Relaxed structures: Pm-3m YB6(110) on Fm-3m MgO(100)

3 cells of YB6(110) on 8 of MgO(100), with [001] along [001]; the film is strained by +2.4% and −3.4% in the plane and +1.5% along its normal. The learned potential PET-MAD placed the film on the substrate, for up to three pairs of terminations. DFT then relaxed up to 6 Å on each side of the interface, with the rest of the substrate held and the rest of the film rigid, and the same atoms of each slab alone.

The interface (72 B, 72 Mg, 72 O and 12 Y atoms), relaxed in r2SCAN+rVV10:
228
Lattice="2.9591 2.9591 0 -11.8363 11.8363 0 0 0 43.2" pbc="T T F"
O 1.477 1.479 7.042
O -1.482 4.438 7.042
O 1.477 4.438 7.042
O -4.441 7.397 7.042
O -1.482 7.397 7.042
O -7.4 10.357 7.042
O -4.441 10.356 7.042
O -7.4 13.316 7.042
Mg -0.003 2.959 7.058
Mg 2.956 2.959 7.058
Mg -2.962 5.918 7.058
Mg -0.003 5.918 7.058
Mg -5.921 8.877 7.058
Mg -2.962 8.877 7.058
Mg -8.88 11.836 7.058
Mg -5.921 11.836 7.058
Mg 1.477 1.479 9.146
Mg -1.482 4.439 9.146
Mg 1.477 4.439 9.146
Mg -4.441 7.397 9.146
Mg -1.482 7.397 9.146
Mg -7.4 10.357 9.146
Mg -4.441 10.357 9.146
Mg -7.4 13.316 9.146
O -0.003 2.958 9.165
O 2.956 2.958 9.165
O -2.962 5.918 9.165
O -0.003 5.918 9.165
O -5.921 8.877 9.165
O -2.962 8.877 9.165
O -8.88 11.836 9.165
O -5.921 11.836 9.165
Mg -0.002 2.959 11.241
Mg 2.957 2.959 11.241
Mg -2.961 5.918 11.241
Mg -0.002 5.918 11.241
Mg -5.92 8.877 11.241
Mg -2.961 8.877 11.241
Mg -8.879 11.836 11.241
Mg -5.92 11.836 11.241
O 1.478 1.479 11.258
O -1.481 4.438 11.258
O 1.478 4.438 11.258
O -4.44 7.397 11.258
O -1.481 7.397 11.258
O -7.4 10.356 11.258
O -4.44 10.356 11.258
O -7.4 13.315 11.258
O 0 0 13.341
Mg -1.479 1.479 13.341
Mg 1.48 1.48 13.341
O -2.959 2.959 13.341
O 0 2.959 13.341
Mg -4.439 4.439 13.341
Mg -1.48 4.439 13.341
O -5.918 5.918 13.341
O -2.959 5.918 13.341
Mg -7.398 7.398 13.341
Mg -4.439 7.398 13.341
O -8.877 8.877 13.341
O -5.918 8.877 13.341
Mg -10.357 10.357 13.341
Mg -7.398 10.357 13.341
O -8.877 11.836 13.341
Mg 0 0 15.433
O -1.479 1.479 15.433
O 1.48 1.48 15.433
Mg -2.959 2.959 15.433
Mg 0 2.959 15.433
O -4.439 4.439 15.433
O -1.48 4.439 15.433
Mg -5.918 5.918 15.433
Mg -2.959 5.918 15.433
O -7.398 7.398 15.433
O -4.439 7.398 15.433
Mg -8.877 8.877 15.433
Mg -5.918 8.877 15.433
O -10.357 10.357 15.433
O -7.398 10.357 15.433
Mg -8.877 11.836 15.433
O 0 0 17.526
Mg -1.479 1.479 17.526
Mg 1.48 1.48 17.526
O -2.959 2.959 17.526
O 0 2.959 17.526
Mg -4.439 4.439 17.526
Mg -1.48 4.439 17.526
O -5.918 5.918 17.526
O -2.959 5.918 17.526
Mg -7.398 7.398 17.526
Mg -4.439 7.398 17.526
O -8.877 8.877 17.526
O -5.918 8.877 17.526
Mg -10.357 10.357 17.526
Mg -7.398 10.357 17.526
O -8.877 11.836 17.526
O -1.489 1.503 19.627
O 1.465 1.502 19.611
Mg -2.954 2.967 19.633
Mg 0.009 2.964 19.625
O -1.483 4.456 19.645
Mg -2.952 5.92 19.633
O -4.423 7.37 19.646
Mg -8.876 8.877 19.607
Mg -5.919 8.867 19.631
Mg -2.966 8.872 19.634
O -7.385 10.346 19.587
O -4.418 10.325 19.622
O -10.366 10.368 19.595
Mg -11.831 11.839 19.626
Mg -8.881 11.842 19.611
O -4.435 4.444 19.654
O -8.864 8.876 21.632
O -8.894 11.854 21.648
O -0.028 0.046 21.722
Mg -1.462 1.495 21.696
Mg -4.421 4.45 21.738
Mg -4.462 7.38 21.736
O -5.885 8.812 21.719
Mg -10.348 10.349 21.697
Mg -7.403 10.367 21.656
Mg -4.471 10.36 21.744
Mg -10.337 13.312 21.728
O -2.951 2.985 21.757
O 0.008 2.983 21.754
Mg -1.451 4.442 21.757
O -2.959 5.943 21.819
O -2.942 8.821 21.834
O -7.381 10.402 23.601
O -7.408 13.313 23.721
O 1.497 1.496 23.775
O -1.424 4.447 23.795
Mg -8.902 8.906 23.823
O -4.479 10.322 23.773
Mg -8.847 11.805 23.818
O -1.536 1.551 23.945
Mg -2.927 2.985 23.908
Mg 0.072 2.967 23.871
Mg -2.814 5.883 23.895
Mg -3.128 8.907 23.946
Mg -6.057 8.954 23.904
Mg -11.744 11.762 23.872
O -4.362 4.397 23.993
O -4.483 7.339 24.133
B -1.331 1.824 25.42
B -4.262 4.957 25.459
B -4.461 6.579 25.519
B -7.643 9.261 26.042
B 0.005 1.433 26.075
B -8.738 10.217 26.065
B -2.102 2.863 26.564
B -3.325 4.125 26.666
B -5.36 7.183 26.816
B -6.621 8.324 26.791
B -9.716 11.142 26.856
B -10.894 12.378 26.983
B -1.719 4.389 27.478
B -0.534 5.574 27.614
B -3.996 9.822 27.672
Y -6.729 11.209 27.656
Y 1.062 3.189 27.802
Y -2.861 7.096 27.801
B -5.207 8.672 27.766
B -9.36 12.576 27.814
B -8.186 13.763 27.797
B -1.922 2.936 28.389
B -3.151 4.159 28.432
B -5.497 7.107 28.54
B -6.705 8.334 28.577
B -9.621 11.059 28.612
B -10.836 12.248 28.682
B -1.055 2.343 29.72
B 0.195 1.16 29.821
B -3.709 5.014 29.753
B -4.88 6.282 29.777
B -7.61 9.025 29.771
B -8.84 10.235 29.767
B 0.463 2.663 30.642
B -3.402 6.541 30.643
B -2.249 7.756 30.642
B -6.175 11.699 30.633
B 1.665 3.826 30.66
Y -4.808 9.13 30.719
B -7.367 10.523 30.666
Y -8.75 13.091 30.736
Y -0.889 5.202 30.867
B 0.226 1.144 31.522
B -0.987 2.35 31.517
B -3.719 5.089 31.522
B -4.932 6.295 31.517
B -7.665 9.035 31.522
B -8.878 10.241 31.517
B -1.747 3.098 32.73
B -2.971 4.322 32.731
B -5.693 7.044 32.73
B -6.916 8.267 32.731
B -9.638 10.989 32.73
B -10.862 12.213 32.731
Y 1.237 3.34 33.586
B -1.478 4.591 33.563
B -0.295 5.773 33.553
Y -2.708 7.286 33.586
B -5.423 8.536 33.563
B -4.24 9.718 33.553
Y -6.654 11.231 33.586
B -9.369 12.482 33.563
B -8.186 13.664 33.553
B -1.748 3.079 34.477
B -2.988 4.32 34.477
B -5.694 7.025 34.477
B -6.934 8.266 34.477
B -9.639 10.97 34.477
B -10.879 12.211 34.477
B 0.214 1.073 35.79
B -1.05 2.338 35.791
B -3.732 5.018 35.79
B -4.996 6.284 35.791
B -7.677 8.964 35.79
B -8.941 10.229 35.791
Y -0.906 5.181 36.024
Y -4.852 9.126 36.024
Y -8.797 13.072 36.024
B 0.521 2.644 36.271
B 1.609 3.731 36.285
B -3.424 6.59 36.271
B -2.337 7.676 36.285
B -7.37 10.535 36.271
B -6.282 11.621 36.285

The strained slab of Pm-3m YB6(110) alone (72 B and 12 Y atoms), relaxed in r2SCAN+rVV10:
84
Lattice="2.9591 2.9591 0 -11.8363 11.8363 0 0 0 24" pbc="T T F"
B 0.223 1.284 6.708
B -0.821 2.328 6.706
B -3.723 5.228 6.708
B -4.767 6.272 6.706
B -7.668 9.174 6.708
B -8.711 10.218 6.706
B -1.676 3.171 7.722
B -2.879 4.374 7.724
B -5.621 7.117 7.722
B -6.824 8.32 7.724
B -9.566 11.063 7.722
B -10.769 12.266 7.724
Y 1.181 3.288 8.284
Y -2.765 7.232 8.284
Y -6.71 11.179 8.284
B -1.392 4.656 8.634
B -0.207 5.841 8.627
B -5.337 8.602 8.634
B -4.152 9.787 8.627
B -9.282 12.548 8.634
B -8.097 13.733 8.627
B -1.674 3.156 9.49
B -2.89 4.372 9.492
B -5.619 7.102 9.49
B -6.835 8.318 9.492
B -9.564 11.047 9.49
B -10.78 12.263 9.492
B 0.281 1.17 10.717
B -0.93 2.381 10.715
B -3.665 5.115 10.717
B -4.875 6.327 10.714
B -7.61 9.061 10.717
B -8.821 10.272 10.715
B 0.557 2.66 11.602
B 1.745 3.846 11.589
Y -0.855 5.194 11.627
B -3.388 6.605 11.602
B -2.201 7.791 11.589
Y -4.801 9.14 11.626
B -7.333 10.551 11.602
B -6.146 11.737 11.589
Y -8.746 13.085 11.627
B 0.276 1.172 12.464
B -0.937 2.378 12.46
B -3.67 5.117 12.464
B -4.883 6.323 12.46
B -7.615 9.062 12.464
B -8.828 10.268 12.46
B -1.698 3.126 13.673
B -2.922 4.35 13.674
B -5.644 7.072 13.673
B -6.867 8.295 13.674
B -9.589 11.017 13.673
B -10.812 12.24 13.674
Y 1.286 3.368 14.529
B -1.428 4.619 14.506
B -0.246 5.8 14.496
Y -2.659 7.313 14.529
B -5.374 8.564 14.506
B -4.191 9.746 14.496
Y -6.605 11.259 14.529
B -9.319 12.509 14.506
B -8.136 13.691 14.496
B -1.699 3.107 15.42
B -2.939 4.348 15.42
B -5.644 7.052 15.42
B -6.884 8.293 15.42
B -9.59 10.998 15.42
B -10.83 12.239 15.42
B 0.263 1.101 16.732
B -1.001 2.366 16.734
B -3.683 5.046 16.732
B -4.946 6.311 16.734
B -7.628 8.991 16.732
B -8.892 10.257 16.734
Y -0.857 5.209 16.967
Y -4.802 9.154 16.967
Y -8.748 13.1 16.967
B 0.571 2.672 17.214
B 1.658 3.758 17.228
B -3.375 6.617 17.214
B -2.287 7.704 17.228
B -7.32 10.563 17.214
B -6.233 11.649 17.228

The interface (72 B, 72 Mg, 72 O and 12 Y atoms), relaxed in r2SCAN+rVV10:
228
Lattice="2.9591 2.9591 0 -11.8363 11.8363 0 0 0 43.2" pbc="T T F"
O 1.477 1.479 6.718
Mg -0.003 2.959 6.734
Mg 2.956 2.959 6.734
O -1.482 4.438 6.718
O 1.477 4.438 6.718
Mg -2.962 5.918 6.734
Mg -0.003 5.918 6.734
O -4.441 7.397 6.718
O -1.482 7.397 6.718
Mg -5.921 8.877 6.734
Mg -2.962 8.877 6.734
O -7.4 10.357 6.718
O -4.441 10.356 6.718
Mg -8.88 11.836 6.734
Mg -5.921 11.836 6.734
O -7.4 13.316 6.718
Mg 1.477 1.479 8.822
O -0.003 2.958 8.841
O 2.956 2.958 8.841
Mg -1.482 4.439 8.822
Mg 1.477 4.439 8.822
O -2.962 5.918 8.841
O -0.003 5.918 8.841
Mg -4.441 7.397 8.822
Mg -1.482 7.397 8.822
O -5.921 8.877 8.841
O -2.962 8.877 8.841
Mg -7.4 10.357 8.822
Mg -4.441 10.357 8.822
O -8.88 11.836 8.841
O -5.921 11.836 8.841
Mg -7.4 13.316 8.822
O 1.478 1.479 10.934
Mg -0.002 2.959 10.917
Mg 2.957 2.959 10.917
O -1.481 4.438 10.934
O 1.478 4.438 10.934
Mg -2.961 5.918 10.917
Mg -0.002 5.918 10.917
O -4.44 7.397 10.934
O -1.481 7.397 10.934
Mg -5.92 8.877 10.917
Mg -2.961 8.877 10.917
O -7.4 10.356 10.934
O -4.44 10.356 10.934
Mg -8.879 11.836 10.917
Mg -5.92 11.836 10.917
O -7.4 13.315 10.934
O 0 0 13.017
Mg -1.479 1.479 13.017
Mg 1.48 1.48 13.017
O -2.959 2.959 13.017
O 0 2.959 13.017
Mg -4.439 4.439 13.017
Mg -1.48 4.439 13.017
O -5.918 5.918 13.017
O -2.959 5.918 13.017
Mg -7.398 7.398 13.017
Mg -4.439 7.398 13.017
O -8.877 8.877 13.017
O -5.918 8.877 13.017
Mg -10.357 10.357 13.017
Mg -7.398 10.357 13.017
O -8.877 11.836 13.017
Mg 0 0 15.109
O -1.479 1.479 15.109
O 1.48 1.48 15.109
Mg -2.959 2.959 15.109
Mg 0 2.959 15.109
O -4.439 4.439 15.109
O -1.48 4.439 15.109
Mg -5.918 5.918 15.109
Mg -2.959 5.918 15.109
O -7.398 7.398 15.109
O -4.439 7.398 15.109
Mg -8.877 8.877 15.109
Mg -5.918 8.877 15.109
O -10.357 10.357 15.109
O -7.398 10.357 15.109
Mg -8.877 11.836 15.109
O 0 0 17.202
Mg -1.479 1.479 17.202
Mg 1.48 1.48 17.202
O -2.959 2.959 17.202
O 0 2.959 17.202
Mg -4.439 4.439 17.202
Mg -1.48 4.439 17.202
O -5.918 5.918 17.202
O -2.959 5.918 17.202
Mg -7.398 7.398 17.202
Mg -4.439 7.398 17.202
O -8.877 8.877 17.202
O -5.918 8.877 17.202
Mg -10.357 10.357 17.202
Mg -7.398 10.357 17.202
O -8.877 11.836 17.202
Mg 0.016 0.016 19.283
O -1.473 1.491 19.291
O 1.495 1.495 19.282
Mg -2.962 2.962 19.306
Mg 0.006 2.972 19.299
O -1.484 4.442 19.304
Mg -2.973 5.907 19.313
O -4.453 7.383 19.316
O -1.497 7.391 19.314
Mg -5.929 8.863 19.312
Mg -2.973 8.863 19.32
O -4.445 10.339 19.314
O -10.346 10.363 19.292
O -7.395 10.352 19.304
Mg -8.865 11.842 19.299
Mg -5.916 11.833 19.306
Mg 1.521 1.522 21.343
O 0.038 0.038 21.374
Mg -1.461 1.503 21.387
O -2.973 2.973 21.397
O 0.047 2.958 21.39
Mg -1.465 4.427 21.417
O -2.99 5.889 21.433
Mg -4.471 7.366 21.438
Mg -1.511 7.365 21.412
O -5.947 8.846 21.433
Mg -4.471 10.325 21.41
Mg -10.334 10.374 21.388
Mg -7.41 10.37 21.417
O -5.905 11.821 21.397
O -8.879 11.882 21.39
O -2.994 8.843 21.46
Mg 0.093 0.095 23.395
O -1.397 1.491 23.406
O -10.348 10.439 23.407
Mg -2.873 2.899 23.51
O -1.485 4.449 23.457
Mg -3.038 5.849 23.505
O -4.506 7.331 23.456
Mg -5.989 8.799 23.505
Mg -8.939 8.961 23.515
O -7.389 10.35 23.454
Mg 0.017 3.016 23.632
Mg -8.822 11.851 23.628
Mg -3.022 8.813 23.725
O 1.599 1.597 23.835
O -1.49 7.25 23.797
O -4.586 10.344 23.805
B 0.861 4.845 26.207
B -3.967 7.853 26.223
B -6.964 12.683 26.209
B -0.18 3.716 26.253
B -5.842 5.979 26.289
Y -1.53 6.568 26.261
Y -5.253 10.295 26.262
B -8.094 11.643 26.25
Y -9.665 13.994 26.254
B -0.52 2.145 26.63
B -4.258 6.279 26.635
B -5.539 7.561 26.638
B -8.366 10.065 26.649
B -9.665 11.303 26.63
B -1.759 3.443 26.65
B 0.206 1.434 27.97
B -2.398 4.237 27.976
B -3.594 5.529 27.981
B -6.287 8.226 27.984
B -7.578 9.423 27.977
B -10.381 12.024 27.971
B -3.901 4.011 28.885
Y 0.418 4.375 28.877
B -2.106 5.757 28.88
B -7.806 7.92 28.886
Y -3.504 8.315 28.927
B -6.059 9.714 28.882
Y -7.447 12.234 28.876
B -10.109 13.546 28.861
B -8.917 14.736 28.886
B 0.248 1.459 29.721
B -2.393 4.255 29.727
B -3.603 5.487 29.74
B -6.33 8.216 29.741
B -7.562 9.427 29.727
B -10.359 12.066 29.722
B -0.44 2.263 30.96
B -1.654 3.496 30.963
B -4.367 6.228 30.965
B -5.59 7.451 30.965
B -8.322 10.165 30.963
B -9.555 11.379 30.96
B -1.929 1.998 31.839
B -0.152 3.776 31.836
B -5.875 5.943 31.839
B -4.098 7.721 31.836
B -9.82 9.889 31.839
B -8.043 11.667 31.836
Y -1.508 6.372 32.09
Y -5.454 10.318 32.09
Y -9.399 14.263 32.09
B -0.433 2.286 32.702
B -1.641 3.493 32.701
B -4.378 6.231 32.702
B -5.587 7.439 32.701
B -8.323 10.177 32.702
B -9.532 11.384 32.701
B 0.338 1.523 33.901
B -2.401 4.263 33.902
B -3.607 5.469 33.901
B -6.346 8.208 33.902
B -7.553 9.414 33.901
B -10.292 12.154 33.902
B -3.893 3.978 34.764
B -2.119 5.754 34.763
B -7.838 7.924 34.764
B -6.065 9.699 34.763
B -11.783 11.869 34.764
B -10.01 13.644 34.763
Y 0.439 4.378 35.047
Y -3.506 8.323 35.047
Y -7.452 12.269 35.047
B 0.35 1.511 35.672
B -2.416 4.278 35.677
B -3.596 5.456 35.672
B -6.361 8.223 35.677
B -7.541 9.402 35.672
B -10.307 12.169 35.677
B -0.519 2.378 36.65
B -1.55 3.407 36.654
B -4.464 6.323 36.65
B -5.496 7.353 36.654
B -8.41 10.269 36.65
B -9.441 11.298 36.654

The strained slab of Pm-3m YB6(110) alone (72 B and 12 Y atoms), relaxed in r2SCAN+rVV10:
84
Lattice="2.9591 2.9591 0 -11.8363 11.8363 0 0 0 24" pbc="T T F"
B -0.12 3.803 6.768
B 0.969 4.891 6.777
B -4.066 7.748 6.768
B -2.977 8.836 6.776
B -8.011 11.694 6.768
B -6.923 12.782 6.776
Y -1.553 6.321 6.958
Y -5.498 10.266 6.958
Y -9.444 14.212 6.958
B -0.416 2.231 7.192
B -1.693 3.507 7.193
B -4.362 6.176 7.192
B -5.638 7.452 7.193
B -8.307 10.121 7.192
B -9.584 11.397 7.192
B 0.287 1.522 8.549
B -2.401 4.21 8.549
B -3.658 5.468 8.549
B -6.346 8.156 8.549
B -7.604 9.414 8.549
B -10.292 12.101 8.549
B -3.914 3.955 9.463
Y 0.398 4.323 9.479
B -2.147 5.722 9.461
B -7.859 7.901 9.463
Y -3.546 8.27 9.479
B -6.093 9.667 9.461
B -11.805 11.846 9.463
Y -7.492 12.214 9.478
B -10.038 13.612 9.461
B 0.301 1.511 10.302
B -2.413 4.225 10.301
B -3.644 5.456 10.302
B -6.358 8.17 10.302
B -7.59 9.402 10.301
B -10.304 12.116 10.301
B -0.432 2.269 11.536
B -1.656 3.492 11.536
B -4.377 6.214 11.536
B -5.601 7.437 11.536
B -8.322 10.159 11.536
B -9.546 11.383 11.536
B -1.929 1.995 12.411
B -0.153 3.773 12.408
B -5.875 5.94 12.411
B -4.098 7.718 12.408
B -9.82 9.885 12.411
B -8.043 11.663 12.408
Y -1.508 6.369 12.662
Y -5.454 10.314 12.662
Y -9.399 14.26 12.662
B -0.433 2.282 13.274
B -1.641 3.49 13.273
B -4.378 6.228 13.274
B -5.587 7.435 13.273
B -8.323 10.173 13.274
B -9.532 11.381 13.273
B 0.338 1.52 14.473
B -2.401 4.26 14.474
B -3.607 5.465 14.473
B -6.347 8.205 14.474
B -7.553 9.411 14.473
B -10.292 12.15 14.474
B -3.893 3.975 15.335
B -2.12 5.75 15.335
B -7.838 7.921 15.335
B -6.065 9.696 15.335
B -11.784 11.866 15.335
B -10.01 13.641 15.335
Y 0.439 4.375 15.619
Y -3.506 8.32 15.619
Y -7.452 12.265 15.619
B 0.349 1.508 16.244
B -2.416 4.275 16.248
B -3.596 5.453 16.244
B -6.362 8.22 16.248
B -7.541 9.399 16.244
B -10.307 12.165 16.248
B -0.519 2.375 17.222
B -1.551 3.404 17.226
B -4.464 6.32 17.222
B -5.496 7.349 17.226
B -8.41 10.265 17.222
B -9.441 11.295 17.226
